Relaxed surfaces of Bi2Fe4O9 (Pbam)

Miller indices refer to the conventional cell with roughly a = 7.9 Å, b = 8.4 Å, c = 6.0 Å. A slab's termination, or an adsorbate's site, needn't be the most stable one. Unless it was free, the lattice is the bulk crystal's, which may come from another functional.

A (100) slab with H added as an adsorbate (8 Bi, 16 Fe, 1 H and 36 O atoms, net moment 0.9 μB), relaxed in RPBE with the first 42 atoms held:
61
Lattice="8.7021 0 0 0 12.2725 0 0 0 23.4907" pbc="T T F"
Bi 7.196 0 5.592
Bi 7.196 6.136 5.592
O 5.963 1.484 6.364
O 5.963 4.652 6.364
O 5.963 7.621 6.364
O 5.963 10.788 6.364
Fe 5.396 3.068 7.019
Fe 5.396 9.204 7.019
O 8.513 0 7.242
O 8.513 6.136 7.242
O 0.304 3.068 7.301
O 0.304 9.204 7.301
O 4.328 3.068 8.441
O 4.328 9.204 8.441
Fe 0.054 1.615 8.485
Fe 0.054 4.521 8.485
Fe 0.054 7.752 8.485
Fe 0.054 10.657 8.485
O 1.83 1.532 9.46
O 1.83 4.604 9.46
O 1.83 7.668 9.46
O 1.83 10.74 9.46
O 7.992 3.068 9.612
O 7.992 9.204 9.612
O 8.168 0 9.716
Fe 2.988 3.068 9.655
O 8.168 6.136 9.716
Fe 2.988 9.204 9.655
Bi 5.992 0 9.975
Bi 5.992 6.136 9.975
Bi 1.641 0 11.016
Bi 1.641 6.136 11.016
O 3.817 0 11.275
Fe 7.339 3.068 11.336
O 3.817 6.136 11.275
Fe 7.339 9.204 11.336
O 3.641 3.068 11.379
O 3.641 9.204 11.379
O 6.181 1.532 11.531
O 6.181 4.604 11.531
O 6.181 7.668 11.531
O 6.181 10.74 11.531
O 0.2 3.069 12.264
Fe 4.46 7.702 12.449
Fe 4.46 10.707 12.45
Fe 4.614 1.59 12.641
Fe 4.614 4.546 12.641
O 8.481 9.205 12.716
Fe 1.919 3.068 12.767
Fe 1.422 9.205 13.367
O 2.356 1.465 13.594
O 2.357 4.671 13.595
O 2.399 7.61 13.567
O 2.4 10.799 13.567
O 4.976 3.068 13.737
O 4.77 6.163 13.846
O 4.979 9.204 13.767
O 4.77 12.246 13.846
H 5.925 9.204 13.987
Bi 2.985 6.151 14.93
Bi 2.985 12.259 14.931

A (100) slab (8 Bi, 16 Fe and 36 O atoms), relaxed in RPBE with the first 42 atoms held:
60
Lattice="8.7021 0 0 0 12.2725 0 0 0 23.4907" pbc="T T F"
Bi 7.196 0 5.592
Bi 7.196 6.136 5.592
O 5.963 1.484 6.364
O 5.963 4.652 6.364
O 5.963 7.621 6.364
O 5.963 10.788 6.364
Fe 5.396 3.068 7.019
Fe 5.396 9.204 7.019
O 8.513 0 7.242
O 8.513 6.136 7.242
O 0.304 3.068 7.301
O 0.304 9.204 7.301
O 4.328 3.068 8.441
O 4.328 9.204 8.441
Fe 0.054 1.615 8.485
Fe 0.054 4.521 8.485
Fe 0.054 7.752 8.485
Fe 0.054 10.657 8.485
O 1.83 1.532 9.46
O 1.83 4.604 9.46
O 1.83 7.668 9.46
O 1.83 10.74 9.46
O 7.992 3.068 9.612
O 7.992 9.204 9.612
O 8.168 0 9.716
Fe 2.988 3.068 9.655
O 8.168 6.136 9.716
Fe 2.988 9.204 9.655
Bi 5.992 0 9.975
Bi 5.992 6.136 9.975
Bi 1.641 0 11.016
Bi 1.641 6.136 11.016
O 3.817 0 11.275
Fe 7.339 3.068 11.336
O 3.817 6.136 11.275
Fe 7.339 9.204 11.336
O 3.641 3.068 11.379
O 3.641 9.204 11.379
O 6.181 1.532 11.531
O 6.181 4.604 11.531
O 6.181 7.668 11.531
O 6.181 10.74 11.531
O 0.196 3.068 12.258
O 0.196 9.204 12.257
Fe 4.591 1.581 12.609
Fe 4.591 4.555 12.609
Fe 4.59 7.717 12.604
Fe 4.59 10.691 12.605
Fe 1.901 3.068 12.801
Fe 1.897 9.204 12.811
O 2.29 1.464 13.634
O 2.291 4.672 13.635
O 2.27 7.595 13.641
O 2.27 10.813 13.642
O 4.926 3.068 13.707
O 4.911 9.204 13.709
O 4.734 6.139 13.865
O 4.734 12.269 13.865
Bi 2.943 0 14.958
Bi 2.943 6.136 14.958

A (100) slab with H2O added as an adsorbate (8 Bi, 16 Fe, 2 H and 37 O atoms), relaxed in r2SCAN+U with the first 18 atoms held:
63
Lattice="8.4619 0 0 0 12.0719 0 0 0 23.6149" pbc="T T F"
Bi 7.188 6.043 6.01
Bi 7.192 12.069 6.011
O 0.437 0 7.164
O 0.431 6.041 7.167
O 6.519 1.439 7.289
O 6.511 4.599 7.283
O 6.492 7.468 7.294
O 6.514 10.641 7.302
O 0.684 3.021 7.419
O 0.665 9.053 7.418
Fe 5.979 3.02 8.083
Fe 5.98 9.053 8.091
Fe 0.166 1.544 8.418
Fe 0.168 4.497 8.421
Fe 0.168 7.577 8.431
Fe 0.162 10.531 8.424
O 4.403 3.015 8.934
O 4.403 9.065 8.94
O 7.425 3.027 9.416
O 7.42 9.054 9.436
O 7.855 -0.001 9.65
O 1.704 1.5 9.633
O 1.717 4.55 9.624
O 1.719 7.534 9.627
O 1.714 10.572 9.63
O 7.855 6.035 9.654
Fe 2.823 3.02 9.803
Fe 2.835 9.056 9.833
Bi 5.698 6.05 9.997
Bi 5.691 12.05 9.989
Bi 1.46 6.043 11.121
Bi 1.454 12.065 11.127
Fe 7.05 3.026 11.277
Fe 7.057 9.071 11.314
O 3.623 0.015 11.438
O 5.937 1.505 11.471
O 5.926 4.538 11.489
O 3.624 6.039 11.467
O 5.96 7.528 11.498
O 5.928 10.584 11.502
O 3.195 3.032 11.67
O 3.206 9.03 11.695
O 0.151 3.059 12.176
O 0.176 9.097 12.194
Fe 4.369 1.52 12.627
Fe 4.367 4.52 12.671
Fe 4.407 7.59 12.707
Fe 4.367 10.541 12.744
Fe 1.738 3.028 13
Fe 1.762 9.075 13.037
O 2.254 1.413 13.73
O 4.869 3.011 13.697
O 4.96 9.053 13.695
O 2.304 4.608 13.784
O 2.301 7.489 13.844
O 2.41 10.649 13.764
O 4.678 0.054 13.945
O 4.668 6.025 13.956
H 4.427 2.673 15.01
Bi 2.977 0.102 15.13
Bi 2.957 6.026 15.109
O 4.062 2.323 15.945
H 4.864 2.19 16.461

A (100) slab with H2O added as an adsorbate (8 Bi, 16 Fe, 2 H and 37 O atoms), relaxed in r2SCAN+U with the first 18 atoms held:
63
Lattice="8.4619 0 0 0 12.0719 0 0 0 23.6149" pbc="T T F"
Bi 7.188 6.043 6.01
Bi 7.192 12.069 6.011
O 0.437 0 7.164
O 0.431 6.041 7.167
O 6.519 1.439 7.289
O 6.511 4.599 7.283
O 6.492 7.468 7.294
O 6.514 10.641 7.302
O 0.684 3.021 7.419
O 0.665 9.053 7.418
Fe 5.979 3.02 8.083
Fe 5.98 9.053 8.091
Fe 0.166 1.544 8.418
Fe 0.168 4.497 8.421
Fe 0.168 7.577 8.431
Fe 0.162 10.531 8.424
O 4.403 3.015 8.934
O 4.403 9.065 8.94
O 7.422 3.012 9.418
O 7.417 9.05 9.436
O 1.709 1.488 9.629
O 1.717 7.543 9.636
O 1.713 10.581 9.615
O 7.857 0.006 9.659
O 1.694 4.53 9.651
O 7.857 6.041 9.652
Fe 2.82 3.017 9.797
Fe 2.835 9.063 9.832
Bi 5.69 6.071 9.984
Bi 5.698 12.051 9.988
Bi 1.448 6.06 11.145
Bi 1.434 12.055 11.112
Fe 7.037 3.009 11.276
Fe 7.05 9.03 11.319
O 3.624 6.014 11.393
O 5.902 1.503 11.485
O 5.92 4.526 11.463
O 5.91 7.524 11.502
O 5.964 10.586 11.493
O 3.614 12.066 11.452
O 3.215 2.988 11.667
O 3.216 9.113 11.684
O 0.135 2.942 12.181
O 0.177 9.018 12.18
Fe 4.325 1.468 12.631
Fe 4.33 4.563 12.585
Fe 4.413 10.502 12.703
Fe 4.337 7.564 12.773
Fe 1.733 2.999 12.98
Fe 1.767 9.021 13.029
O 2.3 4.625 13.643
O 4.945 3.02 13.676
O 2.433 7.426 13.658
O 4.979 9.055 13.695
O 2.367 1.434 13.756
O 4.673 0.009 13.944
O 4.683 5.962 13.926
O 2.307 10.611 13.851
H 4.629 3.198 14.603
Bi 2.964 0.003 15.106
Bi 3.009 5.823 15.175
O 3.805 3.855 15.922
H 4.398 3.974 16.67

A (100) slab with NH3 added as an adsorbate (8 Bi, 16 Fe, 3 H, 1 N and 36 O atoms), relaxed in r2SCAN+U with the first 18 atoms held:
64
Lattice="8.4619 0 0 0 12.0719 0 0 0 23.6149" pbc="T T F"
Bi 7.188 6.043 6.01
Bi 7.192 12.069 6.011
O 0.437 0 7.164
O 0.431 6.041 7.167
O 6.519 1.439 7.289
O 6.511 4.599 7.283
O 6.492 7.468 7.294
O 6.514 10.641 7.302
O 0.684 3.021 7.419
O 0.665 9.053 7.418
Fe 5.979 3.02 8.083
Fe 5.98 9.053 8.091
Fe 0.166 1.544 8.418
Fe 0.168 4.497 8.421
Fe 0.168 7.577 8.431
Fe 0.162 10.531 8.424
O 4.403 3.015 8.934
O 4.403 9.065 8.94
O 7.426 3.014 9.42
O 7.418 9.051 9.438
O 1.722 1.504 9.624
O 1.716 4.541 9.619
O 7.864 6.041 9.645
O 1.721 7.532 9.626
O 1.712 10.574 9.627
O 7.851 0.005 9.657
Fe 2.837 3.024 9.829
Fe 2.832 9.059 9.821
Bi 5.718 6.037 9.984
Bi 5.664 12.066 10.032
Bi 1.454 0.01 11.113
Bi 1.49 6.033 11.112
Fe 7.063 2.969 11.285
Fe 7.031 9.065 11.304
O 3.618 0.001 11.466
O 5.908 1.49 11.523
O 6.012 4.539 11.479
O 3.638 6.014 11.459
O 5.949 7.518 11.492
O 5.919 10.582 11.53
O 3.189 3.103 11.697
O 3.191 9.009 11.684
O 0.154 2.838 12.199
O 0.123 9.117 12.227
Fe 4.473 4.481 12.649
Fe 4.393 7.562 12.696
Fe 4.353 1.512 12.768
Fe 4.359 10.54 12.765
Fe 1.741 3.062 13.013
Fe 1.739 9.016 12.989
O 2.356 1.453 13.722
O 4.899 3.03 13.711
O 4.925 9.027 13.7
O 2.335 10.603 13.744
O 2.268 7.458 13.822
O 4.614 5.988 13.933
O 2.019 4.597 13.969
O 4.595 12.061 14.022
H 8.32 0.83 14.281
H 8.2 11.291 14.405
N 0.004 0.054 14.922
Bi 2.92 6.012 15.113
Bi 2.753 12.07 15.105
H 7.765 0.162 15.648

A (100) slab with NH3 added as an adsorbate (8 Bi, 16 Fe, 3 H, 1 N and 36 O atoms), relaxed in r2SCAN+U with the first 18 atoms held:
64
Lattice="8.4619 0 0 0 12.0719 0 0 0 23.6149" pbc="T T F"
Bi 7.188 6.043 6.01
Bi 7.192 12.069 6.011
O 0.437 0 7.164
O 0.431 6.041 7.167
O 6.519 1.439 7.289
O 6.511 4.599 7.283
O 6.492 7.468 7.294
O 6.514 10.641 7.302
O 0.684 3.021 7.419
O 0.665 9.053 7.418
Fe 5.979 3.02 8.083
Fe 5.98 9.053 8.091
Fe 0.166 1.544 8.418
Fe 0.168 4.497 8.421
Fe 0.168 7.577 8.431
Fe 0.162 10.531 8.424
O 4.403 3.015 8.934
O 4.403 9.065 8.94
O 7.424 3.023 9.418
O 7.422 9.055 9.431
O 7.856 -0.001 9.648
O 1.716 1.488 9.617
O 1.719 4.542 9.633
O 1.711 7.539 9.635
O 1.711 10.574 9.632
O 7.851 6.033 9.652
Fe 2.829 3.013 9.813
Fe 2.83 9.055 9.827
Bi 5.705 0.002 9.986
Bi 5.683 6.033 9.997
Bi 1.461 0.006 11.117
Bi 1.457 6.032 11.132
Fe 7.052 3.046 11.286
Fe 7.056 9.057 11.299
O 3.623 6.068 11.45
O 5.971 1.495 11.482
O 5.907 4.541 11.492
O 5.942 7.535 11.491
O 5.942 10.583 11.491
O 3.621 12.068 11.471
O 3.203 2.963 11.672
O 3.192 9.066 11.701
O 0.167 3.092 12.161
O 0.158 9.059 12.203
Fe 4.424 1.552 12.666
Fe 4.346 4.502 12.724
Fe 4.383 7.566 12.676
Fe 4.387 10.547 12.685
Fe 1.75 3.033 13.001
Fe 1.743 9.061 13.037
O 4.899 3.01 13.704
O 2.382 4.635 13.679
O 4.929 9.063 13.687
O 2.177 1.445 13.848
O 2.302 7.496 13.845
O 4.645 0.018 13.945
O 2.292 10.628 13.857
O 4.674 6.056 13.962
Bi 2.938 0.042 15.1
Bi 2.972 6.063 15.147
H 4.683 8.524 15.308
N 4.472 7.996 16.184
H 5.352 7.618 16.514
H 4.134 8.64 16.888

A (100) slab (8 Bi, 16 Fe and 36 O atoms), relaxed in r2SCAN+U with the first 18 atoms held:
60
Lattice="8.4619 0 0 0 12.0719 0 0 0 23.6149" pbc="T T F"
Bi 7.188 6.043 6.01
Bi 7.192 12.069 6.011
O 0.437 0 7.164
O 0.431 6.041 7.167
O 6.519 1.439 7.289
O 6.511 4.599 7.283
O 6.492 7.468 7.294
O 6.514 10.641 7.302
O 0.684 3.021 7.419
O 0.665 9.053 7.418
Fe 5.979 3.02 8.083
Fe 5.98 9.053 8.091
Fe 0.166 1.544 8.418
Fe 0.168 4.497 8.421
Fe 0.168 7.577 8.431
Fe 0.162 10.531 8.424
O 4.403 3.015 8.934
O 4.403 9.065 8.94
O 7.425 3.022 9.419
O 7.424 9.051 9.429
O 7.854 0.002 9.648
O 1.715 1.497 9.625
O 1.718 4.543 9.625
O 7.854 6.036 9.65
O 1.719 7.534 9.629
O 1.713 10.576 9.627
Fe 2.83 3.018 9.821
Fe 2.831 9.057 9.827
Bi 5.695 0.001 9.993
Bi 5.695 6.038 9.997
Bi 1.464 0.003 11.12
Bi 1.467 6.035 11.123
Fe 7.063 3.021 11.287
Fe 7.06 9.056 11.297
O 3.623 0.003 11.466
O 5.95 1.498 11.488
O 5.946 4.54 11.489
O 3.624 6.037 11.469
O 5.947 7.532 11.492
O 5.946 10.58 11.489
O 3.194 3.018 11.689
O 3.194 9.056 11.695
O 0.174 3.031 12.172
O 0.171 9.057 12.182
Fe 4.4 1.543 12.688
Fe 4.396 4.497 12.693
Fe 4.398 7.579 12.697
Fe 4.396 10.534 12.695
Fe 1.748 3.02 13.026
Fe 1.747 9.055 13.03
O 4.898 3.018 13.7
O 4.912 9.057 13.696
O 2.263 1.435 13.826
O 2.276 4.606 13.818
O 2.283 7.475 13.829
O 2.284 10.638 13.825
O 4.662 0.006 13.95
O 4.665 6.036 13.953
Bi 2.957 0.006 15.105
Bi 2.959 6.034 15.106
